Relaxed structures: Fd-3m C(100) on P-1 Mg2V2O7(010)

8 cells of C(100) on 1 of Mg2V2O7(010), with [01-1] along [100]; the film is strained by +2.4% and −2.5% in the plane and +0.1% along its normal. The learned potential PET-MAD placed the film on the substrate, for up to three pairs of terminations. DFT then relaxed up to 6 Å on each side of the interface, with the rest of the substrate held and the rest of the film rigid, and the same atoms of each slab alone.

The interface (C128H16Mg16O56V16), relaxed in r2SCAN+rVV10:
232
Lattice="4.923 0 0 2.2306 10.274 0 0 0 50.4" pbc="T T F"
O 3.651 6.496 7.389
O 5.75 4.541 7.687
O 2.112 9.638 7.841
O 3.275 1.698 8.091
Mg 2.213 3.339 8.428
V 4.575 5.521 8.382
Mg 3.523 8.284 8.425
V 3.832 0.293 8.825
O 3.541 4.525 9.343
O 5.244 6.905 9.302
O 4.722 9.642 9.373
O 1.529 2.942 10.232
O 2.676 8.094 10.211
O 4.856 0.701 10.284
V 6.225 7.221 10.736
V 0.684 1.934 11.278
Mg 2.929 4.213 11.302
O 1.729 5.773 11.347
Mg 3.815 9.348 11.307
O 5.252 8.04 11.87
O 4.227 2.744 11.996
O 1.766 0.925 12.142
O 4.107 5.251 12.614
O 1.684 3.433 12.832
O 2.953 8.487 13.005
Mg 3.009 1.974 13.514
V 5.175 4.233 13.481
Mg 4.419 7.114 13.521
O 4.213 0.418 13.637
V 2.02 9.242 14.219
O 5.868 5.619 14.367
O 4.388 3.264 14.612
O 5.588 8.324 14.73
O 3.351 6.908 15.281
O 2.32 1.694 15.398
O 3.071 9.613 15.644
V 1.996 5.99 15.792
O 2.495 4.54 16.374
V 1.534 0.725 16.53
Mg 3.7 2.984 16.497
Mg 4.521 8.118 16.49
O 5.986 6.745 17.006
O 5.025 1.525 17.178
O 4.846 9.968 17.387
O 4.878 4.024 17.787
O 2.468 2.193 17.995
O 3.737 7.248 18.167
V 1.036 2.994 18.644
Mg 3.793 0.734 18.676
Mg 5.203 5.875 18.683
O 2.305 9.453 18.8
V 2.804 8.002 19.381
O 1.73 4.379 19.53
O 5.173 2.025 19.775
O 6.372 7.085 19.892
O 4.136 5.668 20.444
O 3.104 0.454 20.561
O 3.855 8.374 20.806
V 2.781 4.751 20.954
O 3.28 3.3 21.536
Mg 4.484 1.745 21.66
Mg 5.305 6.878 21.653
V 4.549 9.759 21.692
O 1.848 5.506 22.168
O 0.841 0.172 22.342
O 5.56 8.671 22.564
O 0.846 2.727 22.975
O 3.179 0.879 23.123
O 4.509 5.984 23.343
Mg 1.053 4.559 23.693
Mg 6.713 9.699 23.835
V 1.776 1.609 23.931
O 2.715 7.936 24.153
V 3.552 6.62 24.607
O 0.722 0.709 24.953
O 2.589 2.652 25.057
O 2.446 5.315 25.286
O 5.016 4.129 25.371
O 5.699 9.613 25.644
O 4.641 7.114 25.857
V 3.565 3.79 26.084
Mg 4.807 0.567 26.742
Mg 5.816 5.62 26.736
V 5.123 8.683 26.931
O 3.997 2.374 27.408
O 3.98 4.972 27.539
O 6.339 7.381 27.543
O 3.881 10.059 27.504
C 6.294 9.541 28.742
C 4.004 2.802 28.757
C 1.526 4.361 28.826
C 3.985 4.445 28.808
C 3.928 7.932 28.767
C 6.37 7.893 28.842
C 3.859 9.565 28.822
C 1.539 2.913 28.932
C 2.786 2.41 29.58
C 5.232 2.409 29.581
C 2.753 4.796 29.61
C 5.201 4.796 29.617
C 2.705 7.552 29.595
C 5.132 7.552 29.635
C 2.606 9.921 29.587
C 5.09 9.926 29.617
C 0.353 1.032 30.398
C 2.818 1.033 30.408
C 2.717 6.175 30.411
C 5.174 6.177 30.426
C 2.779 3.614 30.615
C 5.206 3.615 30.618
C 2.648 8.742 30.597
C 5.111 8.744 30.615
C 1.585 1.033 31.338
C 4.051 1.042 31.341
C 1.483 6.179 31.347
C 1.532 3.602 31.449
C 3.941 6.172 31.351
C 3.993 3.602 31.474
C 3.877 8.745 31.457
C 6.343 8.743 31.459
C 1.561 2.312 32.288
C 4.024 2.311 32.298
C 1.507 4.898 32.291
C 3.965 4.901 32.301
C 3.907 7.452 32.295
C 6.372 7.453 32.296
C 3.849 10.033 32.293
C 6.314 10.035 32.292
C 2.793 2.321 33.186
C 5.255 2.321 33.186
C 2.735 4.89 33.186
C 5.197 4.89 33.186
C 2.678 7.458 33.186
C 5.139 7.458 33.186
C 2.62 10.027 33.186
C 5.081 10.027 33.186
C 0.361 1.037 34.075
C 2.823 1.037 34.075
C 2.765 3.606 34.075
C 5.226 3.606 34.075
C 2.707 6.174 34.075
C 5.168 6.174 34.075
C 2.649 8.743 34.075
C 5.111 8.743 34.075
C 1.591 1.037 34.967
C 4.053 1.037 34.967
C 1.533 3.606 34.967
C 3.995 3.606 34.967
C 1.476 6.174 34.967
C 3.937 6.174 34.967
C 3.88 8.742 34.967
C 6.341 8.742 34.967
C 1.563 2.321 35.857
C 4.024 2.321 35.857
C 1.505 4.89 35.857
C 3.967 4.89 35.857
C 3.909 7.458 35.857
C 6.37 7.458 35.857
C 3.851 10.027 35.857
C 6.313 10.027 35.857
C 2.793 2.321 36.748
C 5.255 2.321 36.748
C 2.735 4.89 36.748
C 5.197 4.89 36.748
C 2.678 7.458 36.748
C 5.139 7.458 36.748
C 2.62 10.027 36.748
C 5.081 10.027 36.748
C 0.361 1.037 37.638
C 2.823 1.037 37.638
C 2.765 3.606 37.638
C 5.226 3.606 37.638
C 2.707 6.174 37.638
C 5.168 6.174 37.638
C 2.649 8.743 37.638
C 5.111 8.743 37.638
C 1.592 1.037 38.526
C 4.053 1.037 38.526
C 1.534 3.605 38.526
C 3.995 3.605 38.526
C 1.476 6.174 38.526
C 3.938 6.174 38.526
C 3.88 8.742 38.526
C 6.341 8.742 38.526
C 1.563 2.321 39.413
C 4.025 2.321 39.413
C 1.505 4.889 39.413
C 3.967 4.889 39.413
C 3.909 7.458 39.413
C 6.371 7.458 39.413
C 3.852 10.026 39.413
C 6.313 10.026 39.413
C 2.794 2.318 40.298
C 5.256 2.318 40.298
C 2.736 4.887 40.298
C 5.198 4.887 40.298
C 2.679 7.455 40.298
C 5.14 7.455 40.298
C 2.621 10.024 40.298
C 5.082 10.024 40.298
C 0.364 1.031 41.196
C 2.826 1.031 41.196
C 2.768 3.6 41.196
C 5.229 3.6 41.196
C 2.71 6.168 41.196
C 5.172 6.168 41.196
C 2.652 8.737 41.196
C 5.114 8.737 41.196
C 1.593 1.185 42.038
C 4.055 1.185 42.038
C 1.536 3.753 42.038
C 3.997 3.753 42.038
C 1.478 6.322 42.038
C 3.939 6.322 42.038
C 3.882 8.89 42.038
C 6.343 8.89 42.038
H 1.617 2.183 42.323
H 4.079 2.183 42.323
H 1.559 4.751 42.323
H 4.021 4.751 42.323
H 3.963 7.32 42.323
H 6.425 7.32 42.323
H 3.905 9.888 42.323
H 6.367 9.888 42.323
H 1.57 0.743 43.033
H 4.031 0.743 43.033
H 1.512 3.311 43.033
H 3.974 3.311 43.033
H 1.454 5.88 43.033
H 3.916 5.88 43.033
H 3.858 8.448 43.033
H 6.32 8.448 43.033

The strained slab of Fd-3m C(100) alone (C128H16), relaxed in r2SCAN+rVV10:
144
Lattice="4.923 0 0 2.2306 10.274 0 0 0 28" pbc="T T F"
C 1.545 0.409 6.91
C 4.005 0.411 6.91
C 1.532 1.789 6.909
C 3.993 1.791 6.909
C 1.428 5.546 6.912
C 3.891 5.546 6.911
C 3.88 6.926 6.912
C 6.34 6.926 6.913
C 2.754 2.28 7.592
C 5.216 2.28 7.591
C 2.669 5.057 7.594
C 5.129 5.055 7.595
C 2.64 7.415 7.595
C 5.101 7.417 7.596
C 2.552 10.194 7.592
C 5.014 10.193 7.593
C 2.709 3.668 8.388
C 5.171 3.667 8.39
C 2.597 8.805 8.387
C 5.059 8.806 8.391
C 0.307 1.101 8.665
C 2.769 1.099 8.664
C 2.655 6.236 8.668
C 5.115 6.236 8.667
C 1.479 3.668 9.337
C 3.939 3.667 9.336
C 3.827 8.806 9.337
C 6.291 8.804 9.338
C 1.538 1.101 9.5
C 4 1.1 9.5
C 1.423 6.236 9.5
C 3.885 6.235 9.502
C 1.509 2.399 10.314
C 3.971 2.397 10.313
C 1.453 4.938 10.313
C 3.915 4.937 10.313
C 3.855 7.535 10.313
C 6.317 7.533 10.313
C 3.799 10.076 10.312
C 6.26 10.076 10.313
C 2.741 2.384 11.204
C 5.202 2.384 11.204
C 2.683 4.952 11.204
C 5.144 4.952 11.204
C 2.625 7.521 11.204
C 5.087 7.521 11.204
C 2.568 10.089 11.204
C 5.029 10.089 11.204
C 0.309 1.099 12.094
C 2.77 1.099 12.094
C 2.712 3.668 12.094
C 5.174 3.668 12.094
C 2.655 6.236 12.094
C 5.116 6.236 12.094
C 2.597 8.805 12.094
C 5.058 8.805 12.094
C 1.539 1.099 12.985
C 4 1.099 12.985
C 1.481 3.668 12.985
C 3.943 3.668 12.985
C 1.423 6.236 12.985
C 3.885 6.236 12.985
C 3.827 8.805 12.985
C 6.289 8.805 12.985
C 1.51 2.384 13.875
C 3.972 2.384 13.875
C 1.453 4.952 13.875
C 3.914 4.952 13.875
C 3.857 7.521 13.875
C 6.318 7.521 13.875
C 3.799 10.089 13.875
C 6.26 10.089 13.875
C 2.741 2.384 14.767
C 5.202 2.384 14.767
C 2.683 4.952 14.767
C 5.144 4.952 14.767
C 2.625 7.521 14.767
C 5.087 7.521 14.767
C 2.568 10.089 14.767
C 5.029 10.089 14.767
C 0.309 1.099 15.656
C 2.77 1.099 15.656
C 2.712 3.668 15.656
C 5.174 3.668 15.656
C 2.655 6.236 15.656
C 5.116 6.236 15.656
C 2.597 8.805 15.656
C 5.058 8.805 15.656
C 1.539 1.099 16.544
C 4.001 1.099 16.544
C 1.482 3.667 16.544
C 3.943 3.667 16.544
C 1.424 6.236 16.544
C 3.885 6.236 16.544
C 3.828 8.804 16.544
C 6.289 8.804 16.544
C 1.511 2.383 17.431
C 3.972 2.383 17.431
C 1.453 4.952 17.431
C 3.915 4.952 17.431
C 3.857 7.52 17.431
C 6.318 7.52 17.431
C 3.799 10.089 17.431
C 6.261 10.089 17.431
C 2.742 2.381 18.317
C 5.203 2.381 18.317
C 2.684 4.949 18.317
C 5.146 4.949 18.317
C 2.626 7.518 18.317
C 5.088 7.518 18.317
C 2.569 10.086 18.317
C 5.03 10.086 18.317
C 0.312 1.094 19.215
C 2.773 1.094 19.215
C 2.715 3.662 19.215
C 5.177 3.662 19.215
C 2.658 6.231 19.215
C 5.119 6.231 19.215
C 2.6 8.799 19.215
C 5.062 8.799 19.215
C 1.541 1.247 20.057
C 4.002 1.247 20.057
C 1.483 3.816 20.057
C 3.945 3.816 20.057
C 1.425 6.384 20.057
C 3.887 6.384 20.057
C 3.829 8.953 20.057
C 6.291 8.953 20.057
H 1.565 2.245 20.342
H 4.026 2.245 20.342
H 1.507 4.814 20.342
H 3.968 4.814 20.342
H 3.911 7.382 20.342
H 6.372 7.382 20.342
H 3.853 9.951 20.342
H 6.314 9.951 20.342
H 1.518 0.805 21.051
H 3.979 0.805 21.051
H 1.46 3.374 21.051
H 3.921 3.374 21.051
H 1.402 5.942 21.051
H 3.864 5.942 21.051
H 3.806 8.511 21.051
H 6.267 8.511 21.051
